Relaxed structures: P42/mnm Ti2N(110) on C2/c Pd5B2(100)

4 cells of Ti2N(110) on 3 of Pd5B2(100), with [1-11] along [011]; the film is strained by −0.5% and −2.9% in the plane and +0.9% along its normal. The learned potential PET-MAD placed the film on the substrate, for up to three pairs of terminations. DFT then relaxed up to 6 Å on each side of the interface, with the rest of the substrate held and the rest of the film rigid, and the same atoms of each slab alone.

The interface (24 B, 32 N, 60 Pd and 64 Ti atoms), relaxed in r2SCAN+rVV10:
180
Lattice="4.9627 5.4769 0 -9.9254 5.4769 0 0 0 38.4" pbc="T T F"
Pd -2.11 3.353 6.558
Pd 2.853 3.353 6.558
Pd -7.839 6.093 6.556
Pd -2.876 6.093 6.556
Pd 2.087 6.093 6.556
Pd -2.11 8.83 6.558
Pd -0.428 1.39 7.819
B -3.449 2.244 7.784
B 1.514 2.244 7.784
Pd -4.553 4.127 7.822
Pd 0.41 4.127 7.822
B -6.495 4.983 7.779
B -1.532 4.983 7.779
B 3.43 4.983 7.779
Pd -5.391 6.866 7.819
Pd -0.428 6.866 7.819
B -3.449 7.721 7.784
Pd -4.553 9.604 7.822
Pd -2.153 3.335 9.205
Pd 2.809 3.335 9.205
Pd -7.781 6.073 9.204
Pd -2.818 6.073 9.204
Pd 2.145 6.073 9.204
Pd -2.153 8.812 9.205
Pd -4.532 2.566 10.339
Pd 0.431 2.566 10.339
Pd -5.398 5.304 10.338
Pd -0.435 5.304 10.338
Pd 4.528 5.304 10.338
Pd -4.532 8.043 10.339
B -1.465 1.701 10.677
B -3.502 4.441 10.678
B 1.461 4.441 10.678
B -6.428 7.178 10.677
B -1.465 7.178 10.677
B -3.502 9.917 10.678
Pd -2.127 3.299 11.874
Pd 2.836 3.299 11.874
Pd -7.799 6.038 11.874
Pd -2.836 6.038 11.874
Pd 2.127 6.038 11.874
Pd -2.127 8.776 11.874
Pd -0.355 1.381 12.825
Pd -4.608 4.12 12.825
Pd 0.355 4.12 12.825
Pd -5.318 6.858 12.825
Pd -0.355 6.858 12.825
Pd -4.608 9.597 12.825
B -3.854 5.742 13.937
B -6.093 8.572 13.899
B -1.058 2.946 13.982
B 0.994 5.698 14.041
B -8.881 5.775 14.011
B -1.023 8.443 14.049
Pd -2.975 2.089 14.265
Pd 1.954 2.242 14.278
Pd -1.943 4.868 14.302
Pd -6.945 4.965 14.272
Pd -2.996 7.692 14.263
Pd 2.86 4.904 14.556
Pd -4.586 4.032 15.422
Pd -0.374 1.5 15.524
Pd -5.521 7.22 15.528
Pd -4.633 9.791 15.577
Pd -0.324 6.854 15.683
Pd 0.412 4.188 15.8
B -6.019 5.306 16.304
B -1.361 5.174 16.388
Pd -3.236 6.066 16.461
Pd -2.17 3.193 16.646
B -3.952 8.103 16.625
Pd -1.989 8.912 16.578
Pd -7.919 6.229 16.651
B 3.903 5.421 16.869
B 1.17 2.659 16.999
B -3.992 2.304 17.072
Pd 3.043 3.499 17.468
Pd 1.963 6.046 17.534
Pd -4.612 3.955 18.12
Pd -0.47 1.8 18.215
Pd -5.699 6.451 18.167
Pd -4.381 10.118 18.298
Pd -1.743 5.027 18.483
Pd -3.091 7.625 18.577
Ti 0.668 4.186 19.099
Ti -0.496 7.085 19.125
Ti -6.872 4.331 19.222
Ti -8.038 7.039 19.216
Ti -2.651 2.772 19.663
Ti 3.446 5.453 19.747
Ti -3.871 5.599 19.902
Ti -5.219 8.291 19.881
N -2.015 1.445 21.151
Ti -0.167 2.283 21.162
N -3.204 4.173 21.219
N 0.458 4.194 21.207
Ti -8.848 5.024 21.226
Ti -1.371 5.029 21.224
N -0.752 6.951 21.21
Ti -5.057 3.4 21.258
N -6.968 4.215 21.251
Ti -6.333 6.147 21.327
Ti 1.117 6.116 21.291
N -8.24 6.931 21.258
N -4.487 6.965 21.308
Ti -2.608 7.77 21.278
N -5.761 9.689 21.253
Ti 2.323 3.387 21.362
Ti -2.594 2.833 22.665
Ti -3.841 5.569 22.708
Ti 3.587 5.596 22.679
Ti -5.096 8.331 22.714
Ti -6.975 4.2 23.318
Ti 0.438 4.192 23.311
Ti -8.249 6.926 23.325
Ti -0.766 6.942 23.31
Ti -0.756 2.025 24.763
N -2.633 2.832 24.761
N 1.088 2.832 24.759
Ti -4.51 3.639 24.761
Ti 2.934 3.639 24.761
Ti -1.996 4.764 24.763
N -7.596 5.57 24.759
N -3.873 5.57 24.761
N -0.152 5.57 24.759
N 3.571 5.57 24.761
Ti -5.751 6.377 24.761
Ti 1.693 6.377 24.761
Ti -3.237 7.502 24.763
N -5.114 8.308 24.761
N -1.393 8.309 24.759
Ti -4.478 10.241 24.763
Ti -6.973 4.201 26.203
Ti 0.471 4.201 26.203
Ti -8.214 6.94 26.203
Ti -0.77 6.94 26.203
Ti -2.632 2.83 26.84
Ti -3.873 5.569 26.84
Ti 3.571 5.569 26.84
Ti -5.114 8.307 26.84
Ti -0.174 2.27 28.247
Ti -5.094 3.39 28.25
Ti 2.35 3.39 28.25
Ti -8.858 5.009 28.247
Ti -1.414 5.009 28.247
Ti -6.335 6.128 28.25
Ti 1.11 6.128 28.25
Ti -2.655 7.747 28.247
N -2.014 1.46 28.256
N -6.976 4.2 28.263
N -3.254 4.199 28.256
N 0.468 4.2 28.263
N -8.217 6.938 28.263
N -4.495 6.937 28.256
N -0.773 6.938 28.263
N -5.736 9.675 28.256
Ti -2.633 2.83 29.705
Ti -3.873 5.568 29.705
Ti 3.571 5.568 29.705
Ti -5.114 8.306 29.705
Ti -6.975 4.199 30.334
Ti 0.469 4.199 30.334
Ti -8.216 6.937 30.334
Ti -0.772 6.937 30.334
N 1.087 2.827 31.65
N -7.597 5.565 31.65
N -0.153 5.565 31.65
N -1.394 8.304 31.65
Ti -0.744 2.023 31.657
Ti -4.524 3.635 31.656
Ti 2.92 3.635 31.656
Ti -1.985 4.761 31.657
Ti -5.764 6.373 31.656
Ti 1.68 6.373 31.656
Ti -3.225 7.5 31.657
Ti -4.466 10.238 31.657
N -2.635 2.828 31.889
N -3.876 5.567 31.889
N 3.568 5.567 31.889
N -5.116 8.305 31.889

The strained slab of P42/mnm Ti2N(110) alone (32 N and 64 Ti atoms), relaxed in r2SCAN+rVV10:
96
Lattice="4.9627 5.4769 0 -9.9254 5.4769 0 0 0 25.6" pbc="T T F"
Ti -6.99 4.194 6.533
Ti 0.455 4.193 6.533
Ti -8.232 6.931 6.533
Ti -0.787 6.931 6.533
Ti -2.658 2.818 7.026
Ti -3.899 5.557 7.026
Ti 3.545 5.557 7.026
Ti -5.14 8.296 7.026
N -2.038 1.45 8.354
Ti -0.198 2.261 8.44
Ti -5.117 3.378 8.45
N -3.279 4.189 8.354
Ti -8.883 5 8.44
Ti -1.439 5 8.439
N -4.519 6.927 8.354
Ti -2.679 7.738 8.439
N -5.76 9.666 8.354
Ti 2.327 3.378 8.45
N -7 4.189 8.514
N 0.445 4.189 8.514
Ti -6.358 6.117 8.45
Ti 1.086 6.117 8.45
N -8.24 6.928 8.514
N -0.796 6.928 8.514
Ti -2.656 2.821 9.867
Ti -3.896 5.559 9.867
Ti 3.548 5.56 9.867
Ti -5.137 8.298 9.867
Ti -7.003 4.189 10.531
Ti 0.441 4.189 10.531
Ti -8.243 6.927 10.531
Ti -0.799 6.927 10.531
Ti -0.781 2.013 11.956
N -2.658 2.82 11.955
N 1.063 2.82 11.952
Ti -4.535 3.627 11.954
Ti 2.908 3.627 11.954
Ti -2.022 4.752 11.956
N -7.621 5.558 11.952
N -3.898 5.558 11.955
N -0.177 5.558 11.952
N 3.546 5.558 11.955
Ti -5.776 6.365 11.954
Ti 1.668 6.365 11.954
Ti -3.262 7.49 11.956
N -5.139 8.296 11.955
N -1.418 8.297 11.952
Ti -4.503 10.229 11.956
Ti -6.998 4.189 13.396
Ti 0.446 4.189 13.396
Ti -8.239 6.928 13.396
Ti -0.795 6.928 13.396
Ti -2.657 2.818 14.034
Ti -3.898 5.557 14.034
Ti 3.546 5.557 14.034
Ti -5.139 8.295 14.034
N -2.039 1.448 15.449
Ti -0.199 2.258 15.44
Ti -5.119 3.378 15.443
Ti 2.325 3.378 15.443
N -3.279 4.187 15.449
Ti -8.883 4.997 15.44
Ti -1.439 4.997 15.44
Ti -6.36 6.116 15.443
Ti 1.085 6.116 15.443
N -4.52 6.925 15.449
Ti -2.68 7.735 15.44
N -5.761 9.664 15.449
N -7.001 4.188 15.457
N 0.443 4.188 15.457
N -8.242 6.926 15.457
N -0.798 6.926 15.457
Ti -2.658 2.818 16.898
Ti -3.899 5.556 16.898
Ti 3.546 5.556 16.898
Ti -5.139 8.294 16.898
Ti -7 4.187 17.528
Ti 0.443 4.187 17.528
Ti -8.241 6.925 17.528
Ti -0.797 6.925 17.528
N 1.062 2.815 18.844
N -7.622 5.553 18.844
N -0.178 5.553 18.844
N -1.419 8.292 18.844
Ti -0.769 2.011 18.851
Ti -4.549 3.623 18.85
Ti 2.895 3.623 18.85
Ti -2.01 4.749 18.851
Ti -5.789 6.361 18.85
Ti 1.655 6.361 18.85
Ti -3.251 7.488 18.851
Ti -4.491 10.226 18.851
N -2.66 2.816 19.082
N -3.901 5.555 19.082
N 3.543 5.555 19.082
N -5.141 8.293 19.082

The interface (24 B, 32 N, 60 Pd and 64 Ti atoms), relaxed in r2SCAN+rVV10:
180
Lattice="4.9627 5.4769 0 -9.9254 5.4769 0 0 0 38.4" pbc="T T F"
Pd -1.939 1.745 6.606
Pd -7.99 4.484 6.605
Pd -3.028 4.484 6.605
Pd 1.935 4.484 6.605
Pd -6.902 7.222 6.606
Pd -1.939 7.222 6.606
B -6.17 3.627 7.065
B -1.208 3.627 7.065
B -8.723 6.366 7.067
B -3.76 6.366 7.067
B 1.202 6.366 7.067
B -6.17 9.104 7.065
Pd -4.551 2.589 7.89
Pd 0.412 2.589 7.89
Pd -5.378 5.327 7.892
Pd -0.416 5.327 7.892
Pd 4.547 5.327 7.892
Pd -4.551 8.066 7.89
Pd -2.077 3.368 9.05
Pd 2.886 3.368 9.05
Pd -7.854 6.106 9.051
Pd -2.891 6.106 9.051
Pd 2.072 6.106 9.051
Pd -2.077 8.845 9.05
B -3.491 2.201 10.335
B 1.472 2.201 10.335
B -6.439 4.939 10.334
B -1.476 4.939 10.334
B 3.487 4.939 10.334
B -3.491 7.677 10.335
Pd -0.471 1.368 10.444
Pd -4.495 4.106 10.445
Pd 0.468 4.106 10.445
Pd -5.433 6.845 10.444
Pd -0.471 6.845 10.444
Pd -4.495 9.583 10.445
Pd -2.134 3.311 11.716
Pd 2.829 3.311 11.716
Pd -7.791 6.05 11.716
Pd -2.829 6.05 11.716
Pd 2.134 6.05 11.716
Pd -2.134 8.788 11.716
Pd -5.4 5.268 12.901
Pd -0.453 5.258 12.938
Pd -4.505 8.049 12.866
Pd 0.46 7.96 12.916
Pd 0.423 2.542 12.961
Pd 4.495 5.283 12.967
B -1.458 7.156 13.148
B -1.489 1.652 13.17
B -3.493 4.356 13.163
B -6.421 7.203 13.191
B -3.497 9.917 13.16
B 1.449 4.465 13.253
Pd -2.852 5.989 14.334
Pd -7.911 6.102 14.344
Pd -2.059 3.207 14.42
Pd 2.864 3.397 14.404
Pd -2.1 8.768 14.357
Pd 2.139 6.038 14.534
Pd -5.361 6.961 15.232
Pd -4.491 3.963 15.345
Pd 0.348 4.102 15.44
Pd -0.352 6.801 15.475
Pd -4.578 9.649 15.528
Pd -0.451 1.343 15.788
B -4.003 5.742 16.297
B -8.604 5.806 16.361
Pd -6.668 5.004 16.532
B -1.089 8.444 16.483
Pd -3.078 7.585 16.596
B -6.007 8.62 16.597
Pd 2.05 2.293 16.708
Pd -2.042 4.838 16.669
B -1.231 2.917 16.809
B 0.984 5.592 16.785
Pd -3.079 2.036 17.334
Pd 2.967 4.918 17.303
Pd -5.415 7.112 18.011
Pd -4.314 4.522 18.093
Pd 0.374 3.733 18.166
Pd -0.601 6.414 18.215
Pd -8.259 5.914 18.482
Pd -1.923 8.84 18.55
Ti -0.749 1.31 19.011
Ti -3.14 6.651 19.145
Ti -4.58 9.364 19.052
Ti -1.966 3.919 19.156
Ti -7.359 8.2 19.634
Ti 1.486 5.542 19.658
Ti -4.743 2.702 19.828
Ti -6.083 5.402 19.835
N -0.523 1.31 21.141
Ti 0.107 3.219 21.096
N 1.948 4.07 21.089
Ti -1.137 5.965 21.143
N -4.277 9.508 21.138
N -5.496 4.023 21.246
N -1.742 4.057 21.194
Ti 3.782 4.871 21.23
Ti -8.619 5.955 21.169
N -6.781 6.811 21.163
N -3.014 6.773 21.178
N 0.742 6.766 21.183
Ti -4.928 7.583 21.203
Ti -2.416 8.693 21.203
Ti -2.382 2.121 21.305
Ti -3.652 4.843 21.27
Ti -6.146 5.414 22.642
Ti 1.314 5.389 22.611
Ti 0.071 8.129 22.648
Ti -7.395 8.155 22.603
Ti -0.497 1.317 23.249
Ti -4.255 9.52 23.243
Ti -1.729 4.063 23.26
Ti -3.003 6.788 23.252
Ti -2.992 1.871 24.698
N -1.148 2.677 24.694
Ti 0.697 3.484 24.696
Ti -4.233 4.609 24.698
Ti 3.211 4.609 24.698
N -6.11 5.415 24.696
N -2.389 5.416 24.694
N 1.334 5.415 24.696
Ti -7.987 6.222 24.696
Ti -0.543 6.222 24.696
Ti -5.473 7.347 24.698
N -7.35 8.154 24.696
N -3.629 8.154 24.694
N 0.094 8.154 24.696
Ti -1.784 8.961 24.696
N -4.87 10.892 24.694
Ti -0.525 1.308 26.138
Ti -1.766 4.046 26.138
Ti -3.006 6.785 26.138
Ti -4.247 9.523 26.138
Ti -6.109 5.414 26.775
Ti 1.335 5.414 26.775
Ti -7.35 8.152 26.775
Ti 0.094 8.152 26.775
N -0.527 1.306 28.198
Ti -2.41 2.115 28.182
Ti 0.114 3.235 28.185
N -5.491 4.044 28.191
N -1.768 4.045 28.198
N 1.953 4.044 28.191
Ti -3.651 4.854 28.182
Ti 3.793 4.854 28.182
Ti -8.571 5.974 28.185
Ti -1.127 5.974 28.185
N -6.731 6.782 28.191
N -3.009 6.783 28.198
N 0.713 6.782 28.191
Ti -4.891 7.592 28.182
Ti -2.368 8.712 28.185
N -4.25 9.522 28.198
Ti -6.11 5.413 29.64
Ti 1.334 5.413 29.64
Ti -7.35 8.152 29.64
Ti 0.094 8.152 29.64
Ti -0.527 1.305 30.269
Ti -1.768 4.044 30.269
Ti -3.008 6.782 30.269
Ti -4.249 9.521 30.269
Ti -2.98 1.868 31.592
N -1.149 2.672 31.585
Ti 0.684 3.48 31.591
Ti -4.221 4.606 31.592
Ti 3.223 4.606 31.592
N -2.39 5.411 31.585
Ti -8.001 6.218 31.591
Ti -0.557 6.218 31.591
Ti -5.462 7.345 31.592
N -3.63 8.149 31.585
Ti -1.797 8.957 31.591
N -4.871 10.887 31.585
N -6.112 5.412 31.824
N 1.332 5.412 31.824
N -7.353 8.15 31.824
N 0.091 8.15 31.824

The interface (24 B, 32 N, 60 Pd and 64 Ti atoms), relaxed in r2SCAN+rVV10:
180
Lattice="4.9627 5.4769 0 -9.9254 5.4769 0 0 0 38.4" pbc="T T F"
Pd -4.602 2.635 6.569
Pd 0.361 2.635 6.569
Pd -5.329 5.372 6.567
Pd -0.366 5.373 6.567
Pd 4.597 5.373 6.567
Pd -4.602 8.112 6.569
Pd -2.071 1.833 7.698
Pd -7.856 4.571 7.698
Pd -2.893 4.571 7.698
Pd 2.07 4.571 7.698
Pd -7.033 7.31 7.698
Pd -2.071 7.31 7.698
B -5.902 3.718 7.842
B -0.939 3.718 7.842
B -8.987 6.456 7.841
B -4.024 6.455 7.841
B 0.939 6.456 7.841
B -5.901 9.195 7.842
Pd 0.321 2.498 9.221
Pd -5.28 5.237 9.219
Pd -0.318 5.237 9.219
Pd 4.645 5.237 9.219
Pd -4.641 7.975 9.221
Pd 0.321 7.975 9.221
Pd -2.153 3.349 10.135
Pd 2.809 3.349 10.135
Pd -7.77 6.086 10.135
Pd -2.808 6.086 10.135
Pd 2.155 6.086 10.135
Pd -2.153 8.826 10.135
B -3.493 2.194 11.362
B 1.47 2.194 11.362
B -6.435 4.932 11.368
B -1.472 4.932 11.368
B 3.491 4.932 11.368
B -3.493 7.671 11.362
Pd -0.459 1.353 11.617
Pd -4.504 4.092 11.617
Pd 0.459 4.092 11.617
Pd -5.422 6.83 11.617
Pd -0.459 6.83 11.617
Pd -4.504 9.569 11.617
Pd -2.134 3.311 12.837
Pd 2.829 3.311 12.837
Pd -7.791 6.05 12.837
Pd -2.829 6.05 12.837
Pd 2.134 6.05 12.837
Pd -2.134 8.788 12.837
Pd -0.411 5.239 13.981
B -1.416 7.247 14.045
B -3.573 9.866 14.137
Pd 0.376 2.455 14.171
Pd -4.477 2.558 14.207
B 1.504 4.3 14.175
Pd -5.326 5.268 14.175
Pd -4.578 7.988 14.199
B -3.409 4.43 14.285
Pd 4.405 5.236 14.327
B -6.491 7.152 14.291
B -1.647 1.61 14.377
Pd -7.762 5.891 15.386
Pd -2.008 3.307 15.527
Pd -2.481 6.017 15.489
Pd -2.217 8.714 15.475
Pd 2.737 3.22 15.574
Pd 1.672 5.88 15.553
B -0.46 5.374 16.158
Pd -1.105 1.145 16.781
Pd -4.163 4.217 16.759
Pd -5.383 6.977 16.875
Pd -4.677 9.648 16.87
Pd 0.301 3.642 17.021
Pd -0.358 7.33 16.995
B -3.535 6.175 17.155
Pd -6.641 4.725 17.614
Pd -8.567 6.664 17.623
Pd -1.698 5.13 18.087
Pd -2.796 7.818 18.218
Pd 2.702 3.428 18.317
Pd 1.5 5.918 18.27
B -0.337 2.221 18.701
B -4.86 3.455 18.771
B -3.857 10.208 18.776
B -6.165 6.405 18.915
Ti -2.607 2.804 18.997
Ti 3.904 5.579 19.116
Ti -4.093 5.518 19.229
Ti -5.023 8.302 19.242
Ti 0.489 4.129 19.722
Ti -0.675 6.951 19.689
Ti -8.193 6.892 19.929
Ti -6.831 4.227 19.95
N -2.57 2.804 21.127
Ti -0.688 2.019 21.158
Ti -4.448 3.594 21.191
Ti -1.942 4.729 21.168
N -3.814 5.546 21.249
N -0.096 5.546 21.179
N 3.641 5.558 21.193
Ti 1.763 6.357 21.181
N 1.162 2.86 21.266
Ti 3.005 3.657 21.274
Ti -5.708 6.394 21.29
Ti -3.17 7.459 21.264
N -1.334 8.241 21.265
N -5.043 8.304 21.27
Ti -4.387 10.218 21.251
N -7.525 5.556 21.365
Ti -6.891 4.168 22.721
Ti 0.514 4.199 22.671
Ti -8.18 6.941 22.715
Ti -0.689 6.904 22.669
Ti -2.565 2.811 23.271
Ti -3.806 5.543 23.308
Ti 3.639 5.567 23.295
Ti -5.042 8.298 23.324
N -1.946 1.446 24.754
Ti -0.101 2.252 24.756
Ti -5.031 3.377 24.758
Ti 2.413 3.377 24.758
N -6.908 4.184 24.756
N -3.187 4.184 24.754
N 0.536 4.184 24.756
Ti -8.786 4.991 24.756
Ti -1.342 4.991 24.756
Ti -6.272 6.116 24.758
Ti 1.172 6.116 24.758
N -8.149 6.922 24.756
N -4.428 6.922 24.754
N -0.705 6.922 24.756
Ti -2.583 7.729 24.756
N -5.668 9.661 24.754
Ti -2.564 2.815 26.198
Ti -3.805 5.553 26.198
Ti 3.639 5.553 26.198
Ti -5.045 8.292 26.198
Ti -6.908 4.182 26.835
Ti 0.536 4.182 26.835
Ti -8.149 6.921 26.835
Ti -0.704 6.921 26.835
Ti -0.685 2.004 28.245
Ti -4.449 3.622 28.242
Ti 2.995 3.622 28.242
Ti -1.925 4.742 28.245
Ti -5.69 6.361 28.242
Ti 1.754 6.361 28.242
Ti -3.166 7.48 28.245
Ti -4.407 10.219 28.245
N -2.567 2.813 28.258
N 1.155 2.812 28.251
N -7.53 5.551 28.251
N -3.807 5.552 28.258
N -0.086 5.551 28.251
N 3.637 5.552 28.258
N -5.048 8.29 28.258
N -1.326 8.289 28.251
Ti -6.908 4.182 29.7
Ti 0.536 4.182 29.7
Ti -8.149 6.92 29.7
Ti -0.705 6.92 29.7
Ti -2.566 2.812 30.329
Ti -3.807 5.551 30.329
Ti 3.637 5.551 30.329
Ti -5.048 8.289 30.329
N -1.947 1.44 31.645
N -3.188 4.179 31.645
N -4.429 6.917 31.645
N -5.67 9.656 31.645
Ti -0.115 2.248 31.651
Ti -5.019 3.375 31.652
Ti 2.425 3.375 31.652
Ti -8.799 4.987 31.651
Ti -1.355 4.987 31.651
Ti -6.26 6.113 31.652
Ti 1.184 6.113 31.652
Ti -2.596 7.725 31.651
N -6.91 4.18 31.884
N 0.534 4.18 31.884
N -8.151 6.919 31.884
N -0.707 6.919 31.884
